Relaxed structures from a DFT study of Al(C2H5)3 adsorbed on Al-terminated θ-CuAl2(001) precovered with 1.1 dmap per nm²

They can include metastable forms and reference structures, such as a clean host or a free molecule. Learned potentials proposed many of the starting structures, and made any amorphous part.

A slab (Al81C16Cu30H39N2O2), relaxed in rev-vdW-DF2 with the first 60 atoms held:
170
Lattice="13.5152 0 0 0 13.5152 0 0 0 32.5" pbc="T T F"
Al 2.275 0.068 6
Al 5.474 0.428 6
Al 13.447 2.275 6
Al 3.131 2.635 6
Al 7.681 2.771 6
Al 10.88 3.131 6
Al 5.338 4.978 6
Al 8.537 5.338 6
Al 13.087 5.474 6
Al 2.771 5.834 6
Al 10.744 7.681 6
Al 0.428 8.041 6
Al 4.978 8.177 6
Al 8.177 8.537 6
Al 2.635 10.384 6
Al 5.834 10.744 6
Al 10.384 10.88 6
Al 0.068 11.24 6
Al 8.041 13.087 6
Al 11.24 13.447 6
Cu 0 0 7.218
Cu 9.461 1.352 7.218
Cu 5.406 2.703 7.218
Cu 1.352 4.055 7.218
Cu 10.812 5.406 7.218
Cu 6.758 6.758 7.218
Cu 2.703 8.109 7.218
Cu 12.164 9.461 7.218
Cu 8.109 10.812 7.218
Cu 4.055 12.164 7.218
Al 3.987 0.924 8.435
Al 7.186 1.284 8.435
Al 11.736 1.419 8.435
Al 1.419 1.779 8.435
Al 9.393 3.627 8.435
Al 12.591 3.987 8.435
Al 3.627 4.122 8.435
Al 6.826 4.482 8.435
Al 1.284 6.33 8.435
Al 4.482 6.69 8.435
Al 9.033 6.826 8.435
Al 12.232 7.186 8.435
Al 6.69 9.033 8.435
Al 9.889 9.393 8.435
Al 0.924 9.529 8.435
Al 4.122 9.889 8.435
Al 12.096 11.736 8.435
Al 1.779 12.096 8.435
Al 6.33 12.232 8.435
Al 9.529 12.591 8.435
Cu 0 0 9.653
Cu 9.461 1.352 9.653
Cu 5.406 2.703 9.653
Cu 1.352 4.055 9.653
Cu 10.812 5.406 9.653
Cu 6.758 6.758 9.653
Cu 2.703 8.109 9.653
Cu 12.164 9.461 9.653
Cu 8.109 10.812 9.653
Cu 4.055 12.164 9.653
Al 2.296 0.094 10.792
Al 5.475 0.424 10.807
Al 13.418 2.267 10.8
Al 3.128 2.626 10.799
Al 7.688 2.791 10.802
Al 10.882 3.103 10.808
Al 5.305 4.987 10.794
Al 8.526 5.333 10.805
Al 13.108 5.533 10.759
Al 2.764 5.833 10.821
Al 10.74 7.666 10.814
Al 0.441 8.035 10.81
Al 4.956 8.193 10.803
Al 8.235 8.508 10.762
Al 2.685 10.363 10.833
Al 5.798 10.729 10.807
Al 10.395 10.916 10.78
Al 0.114 11.228 10.767
Al 8.01 13.112 10.786
Al 11.249 13.49 10.823
Cu 5.408 2.708 12.098
Cu 1.335 4.033 12.122
Cu 10.803 5.39 12.12
Cu 6.731 6.765 12.12
Cu 12.133 9.429 12.101
Cu 8.075 10.793 12.108
Cu 13.457 0.054 12.166
Cu 9.499 1.361 12.171
Cu 2.729 8.142 12.186
Cu 4.062 12.118 12.175
Al 12.543 3.87 12.859
Al 6.552 9.06 12.86
Al 1.574 1.723 13.023
Al 9.241 3.679 13.032
Al 4.421 6.529 13.032
Al 0.867 9.588 13.033
Al 12.037 11.689 13.008
Al 1.71 12.078 12.974
Al 6.382 12.374 13.029
Al 9.538 12.526 12.989
Al 4.055 0.91 13.139
Al 7.196 1.337 13.123
Al 3.6 4.055 13.138
Al 6.772 4.507 13.12
Al 1.239 6.322 13.089
Al 9.026 6.828 13.109
Al 12.268 7.153 13.091
Al 9.845 9.322 13.062
Al 11.556 0.967 13.533
Al 3.661 10.057 13.541
O 12.127 2.686 14.229
O 5.38 9.486 14.235
H 12.937 4.97 15.546
H 7.647 8.646 15.55
C 12.399 2.867 15.633
C 5.55 9.205 15.639
N 11.453 0.592 15.742
H 1.535 8.988 15.747
N 3.286 10.174 15.743
H 12.647 12.368 15.744
H 0.06 0.368 15.778
H 13.445 2.552 15.821
H 11.205 4.665 15.847
H 3.042 8.054 15.812
H 5.219 8.163 15.822
H 1.532 11.346 15.79
H 3.055 12.279 15.835
H 10.299 12.338 15.804
H 9.353 0.337 15.856
H 7.359 10.376 15.882
C 12.224 4.311 16.067
C 6.994 9.356 16.082
H 10.403 2.349 16.192
C 2.546 8.964 16.177
H 5.053 11.21 16.192
C 2.55 11.373 16.202
C 10.268 13.357 16.212
C 12.676 13.384 16.165
C 11.42 1.948 16.339
C 4.642 10.196 16.343
H 12.41 4.401 17.149
H 7.076 9.146 17.16
H 2.478 8.937 17.28
H 2.508 11.392 17.307
H 10.261 13.315 17.318
H 12.721 13.329 17.27
H 11.626 1.896 17.425
H 4.588 9.994 17.428
H 4.408 7.819 18.676
H 5.468 5.564 19.043
H 2.54 10.444 19.634
H 3.826 5.554 19.703
C 4.755 7.544 19.692
H 5.779 7.968 19.742
C 4.82 6.013 19.813
H 4.2 10.894 19.939
C 3.302 10.482 20.439
H 5.209 5.697 20.793
Al 3.66 8.604 20.956
H 2.621 12.452 21.163
C 2.829 11.44 21.545
H 1.907 11.079 22.026
H 2.764 5.773 22.306
H 3.581 11.546 22.341
C 2.869 7.941 22.64
H 1.779 8.124 22.557
C 3.123 6.486 23.063
H 4.198 6.288 23.198
H 3.184 8.63 23.448
H 2.626 6.233 24.014

A slab (Al80C10Cu30H24N2O2), relaxed in rev-vdW-DF2 with the first 60 atoms held:
148
Lattice="13.5152 0 0 0 13.5152 0 0 0 27.5" pbc="T T F"
Al 2.275 0.068 6
Al 5.474 0.428 6
Al 13.447 2.275 6
Al 3.131 2.635 6
Al 7.681 2.771 6
Al 10.88 3.131 6
Al 5.338 4.978 6
Al 8.537 5.338 6
Al 13.087 5.474 6
Al 2.771 5.834 6
Al 10.744 7.681 6
Al 0.428 8.041 6
Al 4.978 8.177 6
Al 8.177 8.537 6
Al 2.635 10.384 6
Al 5.834 10.744 6
Al 10.384 10.88 6
Al 0.068 11.24 6
Al 8.041 13.087 6
Al 11.24 13.447 6
Cu 0 0 7.218
Cu 9.461 1.352 7.218
Cu 5.406 2.703 7.218
Cu 1.352 4.055 7.218
Cu 10.812 5.406 7.218
Cu 6.758 6.758 7.218
Cu 2.703 8.109 7.218
Cu 12.164 9.461 7.218
Cu 8.109 10.812 7.218
Cu 4.055 12.164 7.218
Al 3.987 0.924 8.435
Al 7.186 1.284 8.435
Al 11.736 1.419 8.435
Al 1.419 1.779 8.435
Al 9.393 3.627 8.435
Al 12.591 3.987 8.435
Al 3.627 4.122 8.435
Al 6.826 4.482 8.435
Al 1.284 6.33 8.435
Al 4.482 6.69 8.435
Al 9.033 6.826 8.435
Al 12.232 7.186 8.435
Al 6.69 9.033 8.435
Al 9.889 9.393 8.435
Al 0.924 9.529 8.435
Al 4.122 9.889 8.435
Al 12.096 11.736 8.435
Al 1.779 12.096 8.435
Al 6.33 12.232 8.435
Al 9.529 12.591 8.435
Cu 0 0 9.653
Cu 9.461 1.352 9.653
Cu 5.406 2.703 9.653
Cu 1.352 4.055 9.653
Cu 10.812 5.406 9.653
Cu 6.758 6.758 9.653
Cu 2.703 8.109 9.653
Cu 12.164 9.461 9.653
Cu 8.109 10.812 9.653
Cu 4.055 12.164 9.653
Al 2.276 0.066 10.816
Al 5.487 0.424 10.799
Al 13.427 2.256 10.802
Al 3.122 2.603 10.793
Al 7.684 2.774 10.806
Al 10.891 3.098 10.807
Al 5.317 4.985 10.8
Al 8.508 5.307 10.784
Al 13.114 5.536 10.757
Al 2.778 5.821 10.806
Al 10.704 7.694 10.774
Al 0.442 8.039 10.816
Al 5.001 8.181 10.811
Al 8.132 8.547 10.827
Al 2.575 10.406 10.756
Al 5.842 10.716 10.799
Al 10.396 10.929 10.768
Al 0.074 11.254 10.813
Al 8.017 13.108 10.789
Al 11.259 13.498 10.835
Cu 5.399 2.702 12.095
Cu 1.341 4.029 12.119
Cu 10.824 5.371 12.104
Cu 2.718 8.097 12.123
Cu 12.195 9.434 12.1
Cu 4.08 12.15 12.12
Cu 13.482 0.026 12.181
Cu 9.506 1.363 12.173
Cu 6.745 6.798 12.168
Cu 8.057 10.755 12.166
Al 12.561 3.858 12.856
Al 4.236 9.848 12.86
Al 1.577 1.719 13.029
Al 9.231 3.684 13.024
Al 4.428 6.53 13.033
Al 9.097 6.835 12.988
Al 9.936 9.333 13.006
Al 12.031 11.682 13.03
Al 6.392 12.391 13.021
Al 9.54 12.529 12.977
Al 4.051 0.896 13.136
Al 7.201 1.36 13.143
Al 3.599 4.056 13.128
Al 6.747 4.498 13.133
Al 1.259 6.32 13.1
Al 12.287 7.147 13.062
Al 0.961 9.577 13.085
Al 1.793 12.059 13.086
Al 11.574 0.962 13.537
Al 7.136 8.854 13.532
O 12.129 2.686 14.232
O 5.419 9.427 14.23
H 12.828 5.008 15.544
H 3.139 10.238 15.546
C 12.364 2.886 15.64
C 5.242 9.701 15.634
N 11.486 0.585 15.739
N 7.517 8.754 15.738
H 9.252 9.951 15.729
H 12.755 12.409 15.739
H 0.101 0.444 15.776
H 11.102 4.641 15.813
H 9.286 7.6 15.799
H 5.557 10.747 15.821
H 7.735 10.875 15.778
H 10.4 12.293 15.799
H 9.397 0.255 15.867
H 13.416 2.611 15.854
H 7.772 6.654 15.857
H 3.444 8.506 15.853
C 12.13 4.328 16.057
C 3.798 9.526 16.069
H 10.376 2.309 16.172
C 8.268 7.569 16.21
H 5.76 7.704 16.194
C 8.24 9.976 16.159
C 10.332 13.307 16.215
C 12.737 13.424 16.161
C 11.403 1.94 16.333
C 6.161 8.721 16.339
H 12.291 4.434 17.141
H 3.707 9.716 17.15
H 8.312 7.565 17.315
H 8.306 10.02 17.263
H 10.336 13.26 17.32
H 12.786 13.368 17.264
H 11.597 1.896 17.421
H 6.216 8.929 17.424
